Relaxed structures: Pm-3m Ti3AlN(100) on F-43m AlSb(100)

9 cells of Ti3AlN(100) on 8 of AlSb(100), with [001] along [001]; the film is strained by +0.0% and +0.0% in the plane and +0.2% along its normal. The learned potential PET-MAD placed the film on the substrate, for up to three pairs of terminations. DFT then relaxed up to 6 Å on each side of the interface, with the rest of the substrate held and the rest of the film rigid, and the same atoms of each slab alone.

The interface (Al91N27Sb64Ti81), relaxed in r2SCAN+rVV10:
263
Lattice="8.7189 8.7189 0 -8.7189 8.7189 0 0 0 50.4" pbc="T T F"
Sb 2.084 4.363 7.134
Sb -2.275 8.722 7.134
Sb 6.444 8.722 7.134
Sb 2.084 13.082 7.134
Al 2.192 2.814 9.148
Al 2.196 5.917 9.142
Al -2.167 7.173 9.148
Al 6.552 7.173 9.148
Al -2.163 10.276 9.142
Al 6.556 10.276 9.142
Al 2.192 11.533 9.148
Al 2.197 14.636 9.142
Sb 0.013 2.181 10.543
Sb -4.346 6.54 10.543
Sb 4.373 6.54 10.543
Sb 0.017 6.556 10.537
Sb -4.342 10.915 10.537
Sb 0.013 10.9 10.543
Sb 4.377 10.915 10.537
Sb 0.017 15.274 10.537
Al -4.339 4.366 12.1
Al -0.022 4.369 12.088
Al -8.699 8.725 12.1
Al -4.381 8.729 12.088
Al 0.02 8.725 12.1
Al 4.338 8.729 12.088
Al -4.339 13.085 12.1
Al -0.022 13.088 12.088
Sb -2.18 4.359 13.628
Sb 2.18 4.359 13.628
Sb -6.539 8.719 13.628
Sb -2.18 8.719 13.628
Sb 2.18 8.719 13.628
Sb 6.539 8.719 13.628
Sb -2.18 13.078 13.628
Sb 2.18 13.078 13.628
Al -2.18 2.18 15.169
Al 2.18 2.18 15.169
Al -6.539 6.539 15.169
Al -2.18 6.539 15.169
Al 2.18 6.539 15.169
Al 6.539 6.539 15.169
Al -2.18 10.899 15.169
Al 2.18 10.899 15.169
Sb 0 2.18 16.711
Sb -4.359 6.539 16.711
Sb 0 6.539 16.711
Sb 4.359 6.539 16.711
Sb -4.359 10.899 16.711
Sb 0 10.899 16.711
Sb 4.359 10.899 16.711
Sb 0 15.258 16.711
Al 0 0 18.252
Al -4.359 4.359 18.252
Al 0 4.359 18.252
Al 4.359 4.359 18.252
Al -4.359 8.719 18.252
Al 0 8.719 18.252
Al 4.359 8.719 18.252
Al 0 13.078 18.252
Sb -2.18 4.359 19.793
Sb 2.18 4.359 19.793
Sb -6.539 8.719 19.793
Sb -2.18 8.719 19.793
Sb 2.18 8.719 19.793
Sb 6.539 8.719 19.793
Sb -2.18 13.078 19.793
Sb 2.18 13.078 19.793
Al -2.18 2.18 21.335
Al 2.18 2.18 21.335
Al -6.539 6.539 21.335
Al -2.18 6.539 21.335
Al 2.18 6.539 21.335
Al 6.539 6.539 21.335
Al -2.18 10.899 21.335
Al 2.18 10.899 21.335
Sb 0 2.18 22.876
Sb -4.359 6.539 22.876
Sb 0 6.539 22.876
Sb 4.359 6.539 22.876
Sb -4.359 10.899 22.876
Sb 0 10.899 22.876
Sb 4.359 10.899 22.876
Sb 0 15.258 22.876
Al 0 0 24.417
Al -4.359 4.359 24.417
Al 0 4.359 24.417
Al 4.359 4.359 24.417
Al -4.359 8.719 24.417
Al 0 8.719 24.417
Al 4.359 8.719 24.417
Al 0 13.078 24.417
Sb -2.18 4.359 25.959
Sb 2.18 4.359 25.959
Sb -6.539 8.719 25.959
Sb -2.18 8.719 25.959
Sb 2.18 8.719 25.959
Sb 6.539 8.719 25.959
Sb -2.18 13.078 25.959
Sb 2.18 13.078 25.959
Al -2.366 6.508 27.431
Al 6.506 6.521 27.443
Al -2.155 10.911 27.449
Al 2.223 6.543 27.517
Al -6.386 6.596 27.471
Al -6.556 10.839 27.527
Al 2.237 10.85 27.547
Al -2.168 2.249 27.595
Sb -0.177 6.946 28.758
Sb 0.058 15.48 28.763
Sb -4.313 10.767 28.949
Sb -0.011 10.911 29.008
Sb 4.401 6.484 29.077
Sb 0.032 2.107 29.232
Sb -4.344 6.512 29.239
Sb 4.399 10.897 29.203
Al 0.811 13.226 29.965
Al -4.514 12.916 30.51
Al 3.415 13.041 30.645
Al 7.92 8.516 30.701
Al 5.014 8.652 30.694
Al -3.643 8.775 30.714
Al -0.722 8.847 30.684
Al 1.511 3.651 30.881
Sb -0.792 5.418 31.038
Sb 2.135 8.444 31.084
Sb -6.597 8.507 31.286
Sb -1.141 14.065 31.657
Al -2.911 12.392 32.663
Ti 0.493 1.461 32.822
Ti 6.39 7.502 32.81
Ti 1.065 12.797 32.839
Ti -4.988 6.85 32.889
Ti -2.226 9.626 32.897
Al -5.032 10.042 32.926
Ti 3.658 9.995 32.947
Ti 3.167 4.128 33.007
Ti 0.585 6.963 32.988
Al 3.536 7.024 33.01
Al 0.629 9.893 32.978
Al 0.631 15.745 32.976
Ti -2.303 4.144 33.064
Al -2.226 6.962 33.074
Al 6.408 10.108 33.068
Al 3.689 12.811 33.217
Al 0.505 4.167 33.26
Ti -0.945 14.187 34.635
Ti -6.6 8.512 34.795
Ti -0.864 11.345 34.821
N 0.574 12.813 34.842
N 0.613 1.188 34.907
Ti 4.932 5.565 34.892
N -5.191 7.023 34.926
N 6.418 6.997 34.852
Ti 7.917 8.431 34.936
N -2.299 9.905 34.946
Ti -3.75 11.377 34.946
Ti 2.01 14.33 34.938
N -2.261 4.133 35.044
N 3.47 4.089 35.011
N 0.631 7.037 35.003
Ti -3.734 8.466 35.049
Ti 2.084 8.501 35.039
N 3.538 9.941 34.972
Ti 2.083 11.405 35.043
Ti -0.844 2.635 35.13
Ti 2.057 2.613 35.065
Ti -3.73 5.592 35.133
Ti 2.084 5.606 35.089
Ti -0.817 8.481 35.06
Ti 5.006 8.491 35.053
Ti -0.836 5.611 35.165
Ti 4.996 11.385 35.166
Ti 0.671 1.083 37.006
Ti 3.623 4.116 37.042
Ti 6.502 6.908 36.975
Al 3.557 7.016 37.033
Ti -5.324 7.079 37.006
Al -5.195 9.921 37.03
Ti 3.482 9.91 37.037
Al 6.447 9.891 37.048
Ti -2.279 10.036 37.019
Al 0.599 9.969 37.02
Al -2.287 12.839 36.967
Ti 0.489 12.894 36.962
Al 3.488 12.854 37.039
Al 0.595 15.718 36.995
Ti -2.3 4.114 37.07
Al 0.628 4.106 37.065
Al -2.301 7.055 37.066
Ti 0.662 7.088 37.054
N 0.614 1.212 39.075
Ti -0.839 2.666 39.078
Ti 2.067 2.665 39.075
N -2.292 4.119 39.075
N 3.52 4.119 39.075
Ti -3.745 5.573 39.078
Ti -0.839 5.571 39.075
Ti 2.067 5.573 39.078
Ti 4.974 5.571 39.075
N -5.199 7.025 39.075
N 0.614 7.025 39.075
N 6.427 7.025 39.075
Ti -6.651 8.479 39.078
Ti -3.745 8.477 39.075
Ti -0.839 8.479 39.078
Ti 2.067 8.477 39.075
Ti 4.974 8.479 39.078
Ti 7.88 8.477 39.075
N -2.292 9.931 39.075
N 3.52 9.931 39.075
Ti -3.745 11.385 39.078
Ti -0.839 11.384 39.075
Ti 2.067 11.385 39.078
Ti 4.974 11.384 39.075
N 0.614 12.837 39.075
Ti -0.839 14.291 39.078
Ti 2.067 14.29 39.075
Ti 0.615 1.214 41.125
Ti -2.291 4.12 41.125
Al 0.617 4.119 41.133
Ti 3.521 4.12 41.125
Ti -5.197 7.026 41.125
Al -2.289 7.026 41.133
Ti 0.615 7.026 41.125
Al 3.523 7.026 41.133
Ti 6.428 7.026 41.125
Al -5.196 9.932 41.133
Ti -2.291 9.932 41.125
Al 0.617 9.932 41.133
Ti 3.521 9.932 41.125
Al 6.43 9.932 41.133
Al -2.289 12.838 41.133
Ti 0.615 12.839 41.125
Al 3.523 12.838 41.133
Al 0.617 15.744 41.133
Ti -0.836 2.663 42.988
Ti 2.068 2.665 42.99
Ti -3.742 5.569 42.988
Ti -0.839 5.571 42.99
Ti 2.071 5.569 42.988
Ti 4.974 5.571 42.99
Ti -6.648 8.476 42.988
Ti -3.745 8.477 42.99
Ti -0.836 8.476 42.988
Ti 2.068 8.477 42.99
Ti 4.977 8.476 42.988
Ti 7.88 8.477 42.99
Ti -3.742 11.382 42.988
Ti -0.839 11.383 42.99
Ti 2.071 11.382 42.988
Ti 4.974 11.383 42.99
Ti -0.835 14.288 42.988
Ti 2.068 14.29 42.99
N 0.617 1.21 43.325
N -2.289 4.116 43.325
N 3.523 4.116 43.325
N -5.196 7.022 43.325
N 0.617 7.022 43.325
N 6.43 7.022 43.325
N -2.289 9.929 43.325
N 3.523 9.929 43.325
N 0.617 12.835 43.325
